Relaxed structures: P2/c ScNbO4(11-1) on P2/c InTaO4(11-1)

1 cell of ScNbO4(11-1) on 1 of InTaO4(11-1), with [101] along [101]; the film is strained by +1.8% and +0.7% in the plane and −0.9% along its normal. The learned potential PET-MAD placed the film on the substrate, for up to three pairs of terminations. DFT then relaxed up to 6 Å on each side of the interface, with the rest of the substrate held and the rest of the film rigid, and the same atoms of each slab alone.

The interface (12 In, 14 Nb, 104 O, 14 Sc and 12 Ta atoms), relaxed in r2SCAN+rVV10:
156
Lattice="6.992 0 0 3.2638 6.7951 0 0 0 51.2" pbc="T T F"
O 2.046 0.808 6.564
O 4.726 0.905 6.689
O 7.123 2.926 6.818
In 5.138 2.872 7.378
O 3.05 3.401 7.389
O 5.322 5.087 7.397
Ta 6.765 6.567 7.506
Ta 1.534 2.198 7.715
In 3.319 5.516 7.931
O 8.195 5.458 8.259
O 7.218 0.721 8.595
O 3.014 0.87 8.915
O 5.347 2.683 9.502
O 8.118 2.791 9.639
O 3.483 4.798 9.954
Ta 6.787 1.381 10.408
In 8.376 4.736 10.411
O 6.299 5.239 10.573
O 5.368 0.139 10.707
Ta 4.912 3.993 10.908
In 3.288 0.632 10.96
O 1.178 0.56 11.404
O 3.494 2.603 11.651
O 6.291 2.708 11.821
O 8.622 4.545 12.55
O 4.427 4.65 12.72
O 6.747 6.705 12.977
Ta 3.028 3.243 13.472
In 4.66 6.618 13.486
O 6.302 0.316 13.636
O 1.619 2.018 13.774
In 6.524 2.512 13.924
Ta 8.156 5.887 13.937
O 4.438 2.425 14.432
O 6.758 4.479 14.689
O 2.562 4.584 14.859
O 4.894 6.421 15.588
O 7.69 6.526 15.758
O 6.747 1.786 16.015
In 4.66 1.699 16.524
Ta 6.292 5.119 16.51
O 2.574 2.192 16.674
O 4.882 3.894 16.811
Ta 1.164 0.967 16.975
In 2.796 4.388 16.961
O 7.702 4.301 17.47
O 10.022 6.355 17.727
O 5.826 6.46 17.897
O 4.894 1.502 18.626
O 7.694 1.609 18.793
O 3.019 3.664 19.051
Ta 6.296 0.196 19.546
In 7.925 3.574 19.562
O 5.84 4.07 19.707
O 8.152 5.769 19.845
Ta 4.43 2.849 20.006
In 6.069 6.266 19.994
O 3.982 6.178 20.501
O 3.034 1.435 20.766
O 5.835 1.543 20.927
O 8.165 3.375 21.659
O 3.972 3.481 21.829
O 6.294 5.543 22.078
Ta 2.568 2.075 22.585
In 4.207 5.449 22.582
O 9.115 5.944 22.73
O 1.159 0.852 22.89
In 6.063 1.35 23.016
Ta 7.697 4.732 23.048
O 3.983 1.26 23.55
O 6.301 3.317 23.788
O 2.109 3.409 23.98
O 4.436 5.248 24.673
O 7.245 5.398 24.84
O 6.264 0.625 25.115
Sc 4.195 0.517 25.578
Nb 5.838 3.913 25.625
O 2.163 1.039 25.727
O 4.418 2.711 25.889
Sc 2.373 3.239 26.017
Nb 3.994 6.644 26.007
O 7.315 3.131 26.51
O 2.597 5.153 26.775
O 5.409 5.28 26.97
O 4.464 0.344 27.609
O 0.283 0.471 27.817
O 2.561 2.506 28.054
Sc 7.5 2.395 28.55
Nb 9.134 5.782 28.58
O 5.459 2.913 28.679
O 7.701 4.592 28.86
Nb 4.025 1.723 28.956
Sc 5.661 5.117 28.998
O 3.606 5.003 29.485
O 2.619 0.241 29.731
O 5.428 0.367 29.927
O 7.75 2.225 30.58
O 3.574 2.346 30.765
O 5.852 4.386 31.02
Nb 2.167 0.873 31.538
Sc 3.794 4.272 31.518
O 8.743 4.803 31.649
O 4.001 6.475 31.819
Nb 7.313 3.61 31.93
Sc 5.686 0.211 31.95
O 3.628 0.098 32.449
O 5.907 2.137 32.703
O 1.73 2.259 32.888
O 4.049 4.124 33.553
O 6.864 4.246 33.738
O 9.142 6.285 33.992
Nb 5.458 2.772 34.511
Sc 7.085 6.171 34.491
O 5.042 6.702 34.622
O 4.028 1.58 34.791
Sc 1.985 2.11 34.923
Nb 3.612 5.51 34.903
O 6.919 1.997 35.421
O 2.205 4.036 35.675
O 5.021 4.158 35.861
O 7.34 6.023 36.525
O 3.163 6.145 36.71
O 2.177 1.39 36.965
Sc 7.112 1.276 37.463
Nb 8.748 4.672 37.483
O 5.068 1.806 37.594
O 7.318 3.479 37.764
Nb 3.638 0.614 37.875
Sc 5.275 4.01 37.895
O 3.217 3.896 38.394
O 5.495 5.936 38.648
O 8.311 6.057 38.833
O 7.366 1.128 39.498
O 3.183 1.232 39.675
O 5.439 3.288 39.919
Sc 3.343 3.16 40.337
Nb 4.986 6.585 40.427
O 8.32 3.696 40.57
O 3.596 5.376 40.748
Nb 6.863 2.512 40.88
Sc 8.557 5.919 40.923
O 6.463 5.812 41.395
O 5.559 1.014 41.65
O 1.354 1.153 41.819
O 3.676 2.99 42.315
O 6.486 3.159 42.662
O 8.708 5.188 42.971
Sc 6.578 5.147 43.304
Nb 5.151 1.612 43.581
Nb 3.171 4.11 43.688
Sc 1.556 0.996 43.816
O 4.623 5.59 43.799
O 3.617 0.425 43.876
O 6.607 0.932 44.416
O 2.017 2.924 44.519
O 4.686 3.046 44.665

The strained slab of P2/c ScNbO4(11-1) alone (14 Nb, 56 O and 14 Sc atoms), relaxed in r2SCAN+rVV10:
84
Lattice="6.992 0 0 3.2638 6.7951 0 0 0 33.6" pbc="T T F"
O 4.41 5.26 6.831
O 7.07 5.371 6.979
O 6.21 0.576 7.099
O 2.193 1.074 7.641
Sc 4.256 0.517 7.67
O 4.441 2.716 7.703
Nb 5.904 4.193 7.801
Nb 3.931 6.677 7.933
Sc 2.489 3.146 8.194
O 7.355 3.121 8.54
O 2.597 5.138 8.841
O 5.404 5.303 9.186
O 4.46 0.355 9.671
O 0.255 0.493 9.858
O 2.61 2.494 10.112
Sc 7.517 2.384 10.581
Nb 9.206 5.792 10.621
O 5.481 2.915 10.756
O 7.747 4.614 10.936
Nb 4.086 1.703 11.071
Sc 5.725 5.126 11.166
O 3.635 5.011 11.584
O 2.632 0.26 11.828
O 5.433 0.38 12.008
O 7.763 2.231 12.672
O 3.586 2.353 12.857
O 5.864 4.393 13.112
Nb 2.18 0.88 13.63
Sc 3.807 4.279 13.61
O 8.756 4.81 13.741
O 4.014 6.482 13.911
Sc 5.699 0.218 14.042
Nb 7.326 3.617 14.022
O 3.641 0.104 14.541
O 5.919 2.144 14.795
O 1.742 2.265 14.98
O 4.061 4.131 15.645
O 6.877 4.252 15.83
O 9.155 6.292 16.084
Nb 5.47 2.779 16.603
Sc 7.097 6.178 16.583
O 5.054 6.709 16.714
O 4.04 1.586 16.884
Sc 1.997 2.117 17.015
Nb 3.624 5.516 16.995
O 6.931 2.004 17.513
O 2.217 4.043 17.767
O 5.033 4.165 17.953
O 7.352 6.03 18.617
O 3.175 6.152 18.802
O 2.19 1.396 19.057
Sc 7.124 1.282 19.555
Nb 8.761 4.678 19.575
O 5.081 1.813 19.686
O 7.331 3.486 19.856
Nb 3.651 0.621 19.967
Sc 5.288 4.016 19.987
O 3.23 3.903 20.486
O 5.508 5.942 20.74
O 8.323 6.064 20.925
O 7.379 1.134 21.59
O 3.196 1.239 21.767
O 5.452 3.295 22.011
Sc 3.355 3.167 22.429
Nb 4.998 6.592 22.519
O 8.332 3.702 22.662
O 3.609 5.383 22.84
Nb 6.875 2.518 22.972
Sc 8.569 5.926 23.015
O 6.475 5.819 23.487
O 5.572 1.021 23.742
O 1.366 1.16 23.912
O 3.688 2.996 24.407
O 6.499 3.165 24.754
O 8.72 5.195 25.063
Sc 6.591 5.153 25.396
Nb 5.163 1.619 25.673
Nb 3.184 4.116 25.78
Sc 1.568 1.003 25.908
O 4.636 5.597 25.891
O 3.63 0.432 25.968
O 6.62 0.939 26.508
O 2.029 2.93 26.611
O 4.698 3.053 26.757
